Relaxed structures: P63/mmc Mg(0001) on F-43m ZnS(110)

12 cells of Mg(0001) on 5 of ZnS(110), with [1-210] along [1-11]; the film is strained by +0.7% and −1.3% in the plane and +0.3% along its normal. The learned potential PET-MAD placed the film on the substrate, for up to three pairs of terminations. DFT then relaxed up to 6 Å on each side of the interface, with the rest of the substrate held and the rest of the film rigid, and the same atoms of each slab alone.

The interface (Mg60S50Zn50), relaxed in r2SCAN+rVV10:
160
Lattice="-7.595 5.3705 0 -3.7975 -10.7409 0 0 0 43.2" pbc="T T F"
S -7.597 -6.62 6.689
S -3.799 -6.62 6.689
S -7.597 -1.25 6.689
S -3.799 -1.25 6.689
S -7.597 4.121 6.689
Zn -5.699 -7.673 7.254
Zn -9.497 -2.303 7.254
Zn -5.699 -2.303 7.254
Zn -1.902 -2.303 7.254
Zn -5.699 3.068 7.254
Zn -7.593 -5.374 8.629
Zn -3.796 -5.375 8.629
Zn -7.593 -0.004 8.629
Zn -3.796 -0.004 8.629
Zn -7.593 5.366 8.629
S -5.695 -9.398 8.73
S -9.493 -4.027 8.73
S -5.695 -4.027 8.73
S -1.898 -4.027 8.73
S -5.695 1.343 8.73
Zn -5.695 -8.045 10.637
S -7.594 -6.694 10.588
S -3.796 -6.694 10.588
Zn -9.493 -2.675 10.637
Zn -5.695 -2.675 10.637
Zn -1.898 -2.675 10.637
S -7.594 -1.324 10.588
S -3.796 -1.323 10.588
Zn -5.695 2.696 10.637
S -7.594 4.047 10.588
Zn -7.595 -5.37 12.507
Zn -3.797 -5.37 12.507
S -9.494 -4.028 12.507
S -5.696 -4.028 12.507
S -1.899 -4.028 12.507
Zn -7.595 0 12.507
Zn -3.797 0 12.507
Zn 0 0 12.507
S -5.696 1.343 12.507
S -1.899 1.343 12.507
Zn -5.696 -8.056 14.406
S -7.595 -6.713 14.406
S -3.797 -6.713 14.406
Zn -9.494 -2.685 14.406
Zn -5.696 -2.685 14.406
Zn -1.899 -2.685 14.406
S -7.595 -1.343 14.406
S -3.797 -1.343 14.406
Zn -5.696 2.685 14.406
S -7.595 4.028 14.406
Zn -7.595 -5.37 16.305
Zn -3.797 -5.37 16.305
S -9.494 -4.028 16.305
S -5.696 -4.028 16.305
S -1.899 -4.028 16.305
Zn -7.595 0 16.305
Zn -3.797 0 16.305
Zn 0 0 16.305
S -5.696 1.343 16.305
S -1.899 1.343 16.305
Zn -5.696 -8.056 18.204
S -7.595 -6.713 18.204
S -3.797 -6.713 18.204
Zn -9.494 -2.685 18.204
Zn -5.696 -2.685 18.204
Zn -1.899 -2.685 18.204
S -7.595 -1.343 18.204
S -3.797 -1.343 18.204
Zn -5.696 2.685 18.204
S -7.595 4.028 18.204
Zn -11.375 -5.353 20.086
Zn -7.602 -5.356 20.1
Zn -3.79 -5.379 20.108
S -9.492 -4.008 20.143
S -5.692 -4.043 20.098
S -1.892 -4.047 20.071
Zn -7.593 -0.022 20.123
Zn -3.808 0.017 20.088
S -5.704 1.341 20.106
S -1.895 1.331 20.074
Zn -1.899 -2.641 21.907
Zn -5.678 -8.079 21.967
S -7.572 -6.713 21.997
S -3.809 -6.701 22.017
Zn -5.712 -2.712 21.992
S -7.615 -1.396 22.005
S -3.827 -1.359 21.953
Zn -5.657 2.658 22.026
S -7.553 4.012 21.953
Zn -9.53 -2.715 22.095
S -1.851 -3.968 23.78
S -1.927 1.248 23.79
S -5.736 1.331 23.93
Zn -3.691 -5.461 23.99
S -5.666 -3.925 24.01
Zn -3.766 -0.268 23.992
Zn -0.157 -0.311 23.994
Zn -7.65 -0.141 23.957
Zn -7.312 -5.844 24.108
S -9.607 -3.867 24.171
Mg -7.069 2.63 25.737
Mg -2.65 -7.326 25.891
Mg -7.672 -3.683 25.866
Mg -4.818 -2.284 25.884
Mg -5.555 -8.613 26.102
Mg -2.274 -4.223 26.214
Mg -2.053 -1.008 26.167
Mg -5.184 -5.608 26.255
Mg -10.484 -5.093 26.338
Mg -4.685 0.754 26.296
Mg -8 -6.847 26.424
Mg -7.406 -0.718 26.514
Mg -3.744 -8.73 28.636
Mg -5.939 -3.806 28.592
Mg -3.102 -2.51 28.646
Mg -8.531 -2.104 28.75
Mg -2.761 0.653 28.703
Mg -8.114 1.121 28.706
Mg -5.343 2.45 28.714
Mg -6.209 -6.96 28.8
Mg -3.354 -5.628 28.757
Mg -8.753 -5.166 28.773
Mg -5.58 -0.737 28.797
Mg -7.85 4.213 28.756
Mg -5.526 -8.635 31.271
Mg -2.678 -7.292 31.271
Mg -8.057 -6.844 31.271
Mg -5.209 -5.502 31.271
Mg -10.589 -5.054 31.271
Mg -2.361 -4.159 31.271
Mg -7.741 -3.712 31.271
Mg -4.893 -2.369 31.271
Mg -2.045 -1.026 31.271
Mg -7.424 -0.579 31.271
Mg -4.576 0.764 31.271
Mg -7.108 2.554 31.271
Mg -3.717 -8.759 33.871
Mg -6.249 -6.969 33.871
Mg -3.401 -5.626 33.871
Mg -8.78 -5.178 33.871
Mg -5.932 -3.836 33.871
Mg -3.084 -2.493 33.871
Mg -8.464 -2.046 33.871
Mg -5.616 -0.703 33.871
Mg -2.768 0.64 33.871
Mg -8.148 1.087 33.871
Mg -5.3 2.43 33.871
Mg -7.831 4.22 33.871
Mg -5.526 -8.634 36.492
Mg -2.678 -7.291 36.492
Mg -8.058 -6.844 36.492
Mg -5.21 -5.501 36.492
Mg -10.589 -5.054 36.492
Mg -2.361 -4.159 36.492
Mg -7.741 -3.711 36.492
Mg -4.893 -2.368 36.492
Mg -2.045 -1.026 36.492
Mg -7.425 -0.578 36.492
Mg -4.577 0.764 36.492
Mg -7.108 2.555 36.492

The strained slab of P63/mmc Mg(0001) alone (Mg60), relaxed in r2SCAN+rVV10:
60
Lattice="-7.595 5.3705 0 -3.7975 -10.7409 0 0 0 24" pbc="T T F"
Mg -5.529 -8.639 6.791
Mg -2.681 -7.296 6.785
Mg -8.06 -6.846 6.784
Mg -5.211 -5.505 6.783
Mg -10.592 -5.058 6.784
Mg -2.364 -4.163 6.786
Mg -7.745 -3.718 6.787
Mg -4.897 -2.372 6.785
Mg -2.049 -1.03 6.784
Mg -7.429 -0.583 6.783
Mg -4.581 0.76 6.782
Mg -7.112 2.552 6.785
Mg -3.714 -8.76 9.405
Mg -6.245 -6.971 9.403
Mg -3.397 -5.629 9.405
Mg -8.776 -5.18 9.407
Mg -5.929 -3.838 9.405
Mg -3.082 -2.496 9.406
Mg -8.46 -2.047 9.405
Mg -5.613 -0.705 9.405
Mg -2.766 0.635 9.406
Mg -8.144 1.085 9.404
Mg -5.295 2.429 9.404
Mg -7.829 4.219 9.403
Mg -5.529 -8.639 11.998
Mg -2.681 -7.296 11.998
Mg -8.061 -6.848 11.998
Mg -5.212 -5.506 11.998
Mg -10.592 -5.058 11.998
Mg -2.364 -4.163 11.998
Mg -7.744 -3.716 11.998
Mg -4.896 -2.373 11.998
Mg -2.048 -1.03 11.998
Mg -7.428 -0.583 11.998
Mg -4.58 0.76 11.998
Mg -7.111 2.55 11.998
Mg -3.72 -8.763 14.597
Mg -6.252 -6.973 14.597
Mg -3.404 -5.63 14.597
Mg -8.784 -5.182 14.597
Mg -5.936 -3.84 14.597
Mg -3.088 -2.497 14.597
Mg -8.467 -2.05 14.597
Mg -5.619 -0.707 14.597
Mg -2.771 0.636 14.597
Mg -8.151 1.083 14.597
Mg -5.303 2.426 14.597
Mg -7.834 4.216 14.597
Mg -5.529 -8.638 17.218
Mg -2.681 -7.295 17.218
Mg -8.061 -6.848 17.218
Mg -5.213 -5.505 17.218
Mg -10.593 -5.058 17.218
Mg -2.365 -4.163 17.218
Mg -7.745 -3.715 17.218
Mg -4.896 -2.372 17.218
Mg -2.048 -1.03 17.218
Mg -7.428 -0.582 17.218
Mg -4.58 0.76 17.218
Mg -7.112 2.55 17.218
